Relaxed structures: Fm-3m Na2S(110) on Fm-3m NaI(110)

1 cell of Na2S(110) on 1 of NaI(110), with [1-10] along [1-10]; the film is strained by −1.5% and −1.5% in the plane and +1.0% along its normal. The learned potential PET-MAD placed the film on the substrate, for up to three pairs of terminations. DFT then relaxed up to 6 Å on each side of the interface, with the rest of the substrate held and the rest of the film rigid, and the same atoms of each slab alone.

The interface (8 I, 24 Na and 8 S atoms), relaxed in r2SCAN+rVV10:
40
Lattice="4.512 0 0 0 6.3809 0 0 0 48" pbc="T T F"
I 2.258 0.002 6.855
Na 2.253 3.196 7.115
Na 0.004 0.003 9.046
I 4.511 3.192 9.177
I 2.256 0 11.398
Na 2.256 3.19 11.398
Na 0 0 13.654
I 0 3.19 13.654
I 2.256 0 15.91
Na 2.256 3.19 15.91
Na 4.489 0.006 18.136
I 0.02 3.197 18.148
I 2.204 0.014 20.358
Na 2.343 3.204 20.439
Na 4.365 0.02 22.515
I 0.188 3.213 22.66
S 3.994 0.03 25.148
Na 1.756 1.614 25.069
Na 1.755 4.829 25.069
S 1.761 3.223 27.345
Na 4.016 1.623 27.39
Na 4.016 4.824 27.393
S 4.017 0.035 29.691
Na 1.761 1.642 29.69
Na 1.76 4.809 29.691
Na 4.016 1.619 32.002
S 1.761 3.225 32.002
Na 4.017 4.832 32.002
S 4.017 0.035 34.314
Na 1.761 1.642 34.314
Na 1.76 4.809 34.314
Na 4.016 1.619 36.626
S 1.761 3.225 36.625
Na 4.017 4.832 36.625
Na 1.761 1.651 38.912
Na 1.762 4.801 38.913
S 4.017 0.037 38.986
Na 4.021 1.74 41.193
S 1.766 3.226 41.169
Na 4.021 4.709 41.19

The strained slab of Fm-3m Na2S(110) alone (16 Na and 8 S atoms), relaxed in r2SCAN+rVV10:
24
Lattice="4.512 0 0 0 6.3809 0 0 0 30.24" pbc="T T F"
S 4.024 0.041 7.11
Na 1.767 1.523 7.09
Na 1.767 4.935 7.085
S 1.763 3.234 9.295
Na 4.019 1.619 9.364
Na 4.019 4.846 9.367
S 4.017 0.042 11.653
Na 1.76 1.649 11.653
Na 1.76 4.816 11.653
Na 4.016 1.625 13.965
S 1.761 3.232 13.965
Na 4.016 4.839 13.965
S 4.017 0.042 16.276
Na 1.76 1.649 16.276
Na 1.76 4.816 16.276
Na 4.016 1.625 18.588
S 1.761 3.232 18.588
Na 4.016 4.839 18.588
S 4.017 0.043 20.949
Na 1.761 1.658 20.875
Na 1.762 4.808 20.875
S 1.766 3.233 23.132
Na 4.02 1.747 23.155
Na 4.02 4.715 23.152
